Relaxed structures: Fm-3m HfC(100) on Pm-3m VIr3(100)

5 cells of HfC(100) on 4 of VIr3(100), with [031] along [010]; the film is strained by +3.8% and +3.8% in the plane and −1.2% along its normal. The learned potential PET-MAD placed the film on the substrate, for up to three pairs of terminations. DFT then relaxed up to 6 Å on each side of the interface, with the rest of the substrate held and the rest of the film rigid, and the same atoms of each slab alone.

The interface (25 C, 25 Hf, 48 Ir and 16 V atoms), relaxed in r2SCAN+rVV10:
114
Lattice="7.5993 0 0 0 7.5993 0 0 0 38.4" pbc="T T F"
Ir 1.906 -0.001 6.974
Ir 5.706 -0.001 6.974
Ir 0.002 1.901 6.974
Ir 3.801 1.901 6.974
Ir 1.906 3.799 6.974
Ir 5.706 3.799 6.974
Ir 0.002 5.7 6.974
Ir 3.801 5.7 6.974
V 0.005 0 8.693
V 3.805 0 8.693
V 0.005 3.8 8.693
V 3.805 3.8 8.693
Ir 1.898 1.899 8.757
Ir 5.698 1.899 8.757
Ir 1.898 5.699 8.757
Ir 5.698 5.699 8.757
Ir 1.899 0.001 10.681
Ir 5.699 0.001 10.681
Ir 0 1.9 10.681
Ir 3.8 1.9 10.681
Ir 1.899 3.8 10.681
Ir 5.699 3.8 10.681
Ir 0 5.699 10.681
Ir 3.8 5.699 10.681
V 0 0 12.557
V 3.8 0 12.557
Ir 1.9 1.9 12.557
Ir 5.699 1.9 12.557
V 0 3.8 12.557
V 3.8 3.8 12.557
Ir 1.9 5.699 12.557
Ir 5.699 5.699 12.557
Ir 1.9 0 14.457
Ir 5.699 0 14.457
Ir 0 1.9 14.457
Ir 3.8 1.9 14.457
Ir 1.9 3.8 14.457
Ir 5.699 3.8 14.457
Ir 0 5.699 14.457
Ir 3.8 5.699 14.457
V 3.81 0.002 16.29
V 3.804 3.828 16.326
V 7.593 3.795 16.275
V 0.001 7.595 16.339
Ir 1.92 1.885 16.353
Ir 5.714 1.885 16.352
Ir 1.885 5.741 16.356
Ir 5.692 5.707 16.373
Ir 0.014 1.872 18.227
Ir 3.856 1.895 18.242
Ir 1.875 3.855 18.187
Ir 5.722 3.802 18.263
Ir 3.792 5.713 18.251
Ir 7.554 5.696 18.316
Ir 1.928 7.574 18.348
Ir 5.706 7.573 18.321
V 3.729 3.849 19.913
Ir 1.944 2.005 19.993
V 7.586 3.641 20.038
V 0.1 7.558 20.08
Ir 5.798 1.858 20.177
V 3.833 0.303 20.323
Ir 1.769 5.552 20.263
Ir 5.558 5.58 20.347
C 2.373 3.762 21.544
C 6.811 2.407 22.145
C 0.727 6.892 22.142
C 3.784 0.624 22.342
Hf 6.053 0.025 22.445
Hf 1.482 1.433 22.408
Hf 4.631 3.047 22.398
Hf 7.549 4.726 22.444
C 5.378 5.363 22.409
Hf 3.2 6.07 22.452
C 6.111 0.048 24.64
Hf 3.817 0.808 24.642
C 1.534 1.563 24.62
Hf 6.872 2.295 24.643
C 4.552 3.047 24.61
C 0.056 4.58 24.616
C 3.041 6.046 24.634
Hf 2.292 3.809 24.74
Hf 5.33 5.332 24.657
Hf 0.788 6.851 24.671
Hf 6.099 0.016 26.924
C 3.82 0.778 26.923
Hf 1.539 1.536 26.924
C 6.86 2.298 26.923
Hf 4.579 3.056 26.924
C 2.301 3.818 26.923
Hf 0.019 4.576 26.924
C 5.34 5.338 26.923
Hf 3.059 6.096 26.924
C 0.781 6.858 26.923
C 6.097 0.015 29.226
Hf 3.821 0.777 29.185
C 1.538 1.535 29.226
Hf 6.861 2.297 29.185
C 4.577 3.055 29.226
Hf 2.301 3.817 29.185
C 0.018 4.574 29.226
Hf 5.341 5.337 29.185
C 3.058 6.094 29.226
Hf 0.781 6.857 29.185
Hf 6.099 0.016 31.407
Hf 1.539 1.536 31.407
Hf 4.579 3.056 31.407
Hf 0.019 4.576 31.407
Hf 3.059 6.096 31.407
C 3.819 0.774 31.477
C 6.859 2.294 31.477
C 2.3 3.814 31.477
C 5.339 5.334 31.477
C 0.78 6.854 31.477

The strained slab of Fm-3m HfC(100) alone (25 C and 25 Hf atoms), relaxed in r2SCAN+rVV10:
50
Lattice="7.5993 0 0 0 7.5993 0 0 0 22.4" pbc="T T F"
Hf 6.184 0.077 6.716
C 3.904 0.837 6.667
Hf 1.624 1.597 6.716
C 6.943 2.357 6.667
Hf 4.664 3.117 6.716
C 2.384 3.876 6.667
Hf 0.105 4.637 6.716
C 5.423 5.396 6.667
Hf 3.144 6.157 6.716
C 0.864 6.916 6.667
C 6.184 0.077 8.904
Hf 3.904 0.837 8.921
C 1.624 1.597 8.904
Hf 6.944 2.357 8.921
C 4.664 3.117 8.904
Hf 2.384 3.877 8.921
C 0.104 4.637 8.904
Hf 5.424 5.397 8.921
C 3.144 6.157 8.905
Hf 0.864 6.917 8.921
Hf 6.183 0.077 11.2
C 3.905 0.839 11.2
Hf 1.624 1.596 11.2
C 6.945 2.358 11.2
Hf 4.663 3.116 11.2
C 2.385 3.878 11.2
Hf 0.104 4.636 11.2
C 5.425 5.398 11.2
Hf 3.144 6.156 11.2
C 0.865 6.918 11.2
C 6.182 0.075 13.503
Hf 3.905 0.838 13.462
C 1.622 1.595 13.503
Hf 6.945 2.357 13.462
C 4.662 3.115 13.503
Hf 2.385 3.877 13.462
C 0.102 4.635 13.503
Hf 5.425 5.397 13.462
C 3.142 6.155 13.503
Hf 0.866 6.917 13.462
Hf 6.183 0.076 15.684
Hf 1.624 1.596 15.684
Hf 4.663 3.116 15.684
Hf 0.104 4.636 15.684
Hf 3.143 6.156 15.684
C 3.904 0.835 15.754
C 6.944 2.354 15.754
C 2.384 3.874 15.754
C 5.424 5.394 15.754
C 0.864 6.914 15.754

The interface (25 C, 25 Hf, 48 Ir and 16 V atoms), relaxed in r2SCAN+rVV10:
114
Lattice="7.5993 0 0 0 7.5993 0 0 0 38.4" pbc="T T F"
Ir 1.901 1.896 6.934
Ir 5.7 1.896 6.934
Ir 1.901 5.696 6.934
Ir 5.7 5.696 6.934
V 0.007 3.798 7.044
V 3.806 3.798 7.044
V 0.007 7.598 7.044
V 3.806 7.598 7.044
Ir 0.001 1.897 8.807
Ir 3.801 1.897 8.807
Ir 1.9 3.798 8.807
Ir 5.7 3.798 8.807
Ir 0.001 5.696 8.807
Ir 3.801 5.696 8.807
Ir 1.9 7.598 8.807
Ir 5.7 7.598 8.807
Ir 1.898 1.898 10.729
Ir 5.698 1.898 10.729
Ir 1.898 5.697 10.729
Ir 5.698 5.697 10.729
V 0.003 3.798 10.812
V 3.803 3.798 10.812
V 0.003 7.597 10.812
V 3.803 7.597 10.812
Ir 1.9 0 12.641
Ir 5.699 0 12.641
Ir 0 1.9 12.641
Ir 3.8 1.9 12.641
Ir 1.9 3.8 12.641
Ir 5.699 3.8 12.641
Ir 0 5.699 12.641
Ir 3.8 5.699 12.641
V 0 0 14.541
V 3.8 0 14.541
Ir 1.9 1.9 14.541
Ir 5.699 1.9 14.541
V 0 3.8 14.541
V 3.8 3.8 14.541
Ir 1.9 5.699 14.541
Ir 5.699 5.699 14.541
Ir 3.812 1.893 16.376
Ir 7.593 1.9 16.416
Ir 1.904 3.8 16.409
Ir 5.707 3.803 16.411
Ir 3.803 5.699 16.421
Ir 7.596 5.707 16.415
Ir 1.901 7.597 16.361
Ir 5.707 7.595 16.411
Ir 1.995 1.837 18.258
Ir 1.89 5.83 18.331
Ir 5.695 1.824 18.357
V 7.484 3.784 18.382
V 3.84 3.856 18.364
Ir 5.675 5.738 18.41
V 7.58 7.563 18.437
V 3.812 7.595 18.527
Ir 1.885 3.798 19.853
Ir 0.056 1.918 20.044
Ir 1.873 0.066 20.2
Ir 3.789 1.987 20.162
Ir 5.627 3.779 20.164
Ir 0.012 5.544 20.236
Ir 3.704 5.721 20.287
Ir 5.773 7.588 20.365
C 1.426 1.374 22.25
C 4.558 2.939 22.198
Hf 3.762 0.576 22.443
Hf 2.307 3.768 22.398
C 0.006 4.616 22.369
C 3.109 5.96 22.39
Hf 6.732 2.197 22.451
Hf 5.389 5.309 22.467
Hf 0.703 6.805 22.517
C 6.017 7.552 22.451
C 2.271 3.714 24.642
C 3.763 0.706 24.658
Hf 1.504 1.461 24.664
C 6.819 2.22 24.664
Hf 4.532 2.971 24.676
Hf 7.587 4.491 24.657
C 5.312 5.232 24.682
Hf 3.032 5.989 24.659
C 0.751 6.782 24.698
Hf 6.052 7.548 24.686
Hf 3.782 0.691 26.947
C 1.503 1.453 26.947
Hf 6.822 2.211 26.947
C 4.543 2.973 26.947
Hf 2.262 3.731 26.947
C 7.583 4.493 26.947
Hf 5.302 5.251 26.947
C 3.023 6.013 26.947
Hf 0.742 6.771 26.947
C 6.063 7.533 26.947
C 3.78 0.69 29.25
Hf 1.504 1.452 29.209
C 6.82 2.21 29.25
Hf 4.543 2.972 29.209
C 2.26 3.73 29.25
Hf 7.583 4.492 29.209
C 5.3 5.249 29.25
Hf 3.024 6.012 29.209
C 0.741 6.769 29.25
Hf 6.063 7.532 29.209
Hf 3.782 0.691 31.431
Hf 6.821 2.211 31.431
Hf 2.262 3.731 31.431
Hf 5.302 5.251 31.431
Hf 0.742 6.771 31.431
C 1.502 1.449 31.5
C 4.542 2.969 31.5
C 7.582 4.489 31.5
C 3.022 6.009 31.5
C 6.062 7.529 31.5
